Relaxed surfaces of Al3F11 (P21/c)

Miller indices refer to the conventional cell with roughly a = 3.6 Å, b = 7.0 Å, c = 12.1 Å, beta = 89.6°. A slab's termination, or an adsorbate's site, needn't be the most stable one. Unless it was free, the lattice is the bulk crystal's, which may come from another functional.

A (001) slab (12 Al and 44 F atoms), relaxed in r2SCAN with the first 24 atoms held:
56
Lattice="6.9787 0 0 0 7.211 0 0 0 26.0346" pbc="T T F"
F 3.48 3.533 10.817
F 3.48 7.138 10.817
F 1.734 1.735 11.285
F 5.223 1.749 11.262
Al 1.737 3.537 11.285
Al 5.226 3.552 11.262
F 1.734 5.34 11.285
F 5.223 5.354 11.262
Al 1.737 7.142 11.285
Al 5.226 7.158 11.262
F 6.969 3.556 11.73
F 6.969 7.162 11.73
F 2.215 3.518 13.023
F 4.759 3.542 13.011
F 2.215 7.124 13.023
F 4.759 7.147 13.011
F 6.5 2.134 13.997
F 6.5 5.739 13.997
F 3.489 1.721 14.299
Al 3.489 3.524 14.299
F 3.489 5.327 14.299
Al 3.489 7.13 14.299
F 0.479 1.309 14.601
F 0.479 4.914 14.601
F 6.875 3.533 6.736
F 6.888 7.145 6.734
F 4.368 1.999 7.22
F 4.396 5.813 7.178
F 3.379 1.635 8.142
F 3.428 5.364 8.086
Al 6.973 3.539 8.37
Al 6.974 7.145 8.369
F 0.04 1.737 8.531
F 0.035 5.342 8.526
F 1.358 3.543 9.518
F 5.615 3.546 9.507
F 1.357 7.145 9.52
F 5.617 7.153 9.508
F 4.829 3.546 15.476
F 2.158 7.103 15.49
F 2.283 3.517 15.682
F 4.696 7.127 15.675
F 0.016 7.092 16.945
F 0.001 3.505 16.961
Al 5.235 3.512 17.161
Al 1.756 7.104 17.181
F 5.253 1.76 17.347
F 1.736 1.645 17.376
F 5.246 5.261 17.379
F 1.748 5.356 17.397
Al 1.769 3.5 17.52
Al 5.224 7.118 17.498
F 3.594 3.499 17.823
F 3.401 7.115 17.826
F 1.342 3.492 19.126
F 5.661 7.134 19.102

A (011) slab (12 Al and 44 F atoms), relaxed in r2SCAN with the first 24 atoms held:
56
Lattice="3.6055 0 0 -0.0814 13.9709 0 0 0 26.0231" pbc="T T F"
F 0.018 6.965 10.818
F -0.047 13.958 10.808
Al 0.041 1.73 11.275
F 1.843 1.73 11.275
Al 0.028 5.216 11.287
F 1.83 5.218 11.29
Al 0 8.715 11.275
F 1.803 8.715 11.275
Al -0.028 12.214 11.262
F 1.775 12.212 11.259
F 0.047 3.472 11.741
F -0.018 10.465 11.731
F 0.058 1.248 13.017
F 0.009 5.703 13.022
F -0.006 8.246 13.016
F -0.032 12.679 13.006
F 1.39 10.481 13.732
F 2.256 2.972 14.034
Al 0.013 6.979 14.298
F 1.816 6.981 14.301
Al -0.013 13.937 14.297
F 1.789 13.935 14.294
F 1.431 3.973 14.561
F 2.215 10.436 14.863
F 0.042 3.444 6.741
F -0.017 9.729 6.798
F -0.016 11.928 6.803
F -0.015 13.342 7.12
F 1.305 6.072 7.158
F 1.788 6.982 8.105
Al -0.016 10.437 8.311
Al 0.042 3.488 8.379
F 1.786 10.583 8.387
F 1.844 3.48 8.536
F 0.041 2.115 9.511
F 0.033 4.834 9.528
F -0.012 9.141 9.525
F -0.021 11.779 9.518
F 0.094 1.357 15.489
F 0.052 8.351 15.507
F 0.023 5.825 15.659
F 0.001 12.806 15.666
F 0.043 3.584 16.927
F 0.024 10.566 16.924
Al 0.065 1.869 17.144
Al 0.039 8.85 17.168
F 1.832 5.468 17.302
F 1.806 12.456 17.306
F 1.867 1.938 17.407
F 1.839 8.926 17.449
Al 0.029 5.39 17.509
Al 0.004 12.384 17.507
F 0.071 0.28 17.856
F 0.033 7.257 17.861
F 0.028 4.902 19.096
F 0.003 11.884 19.091
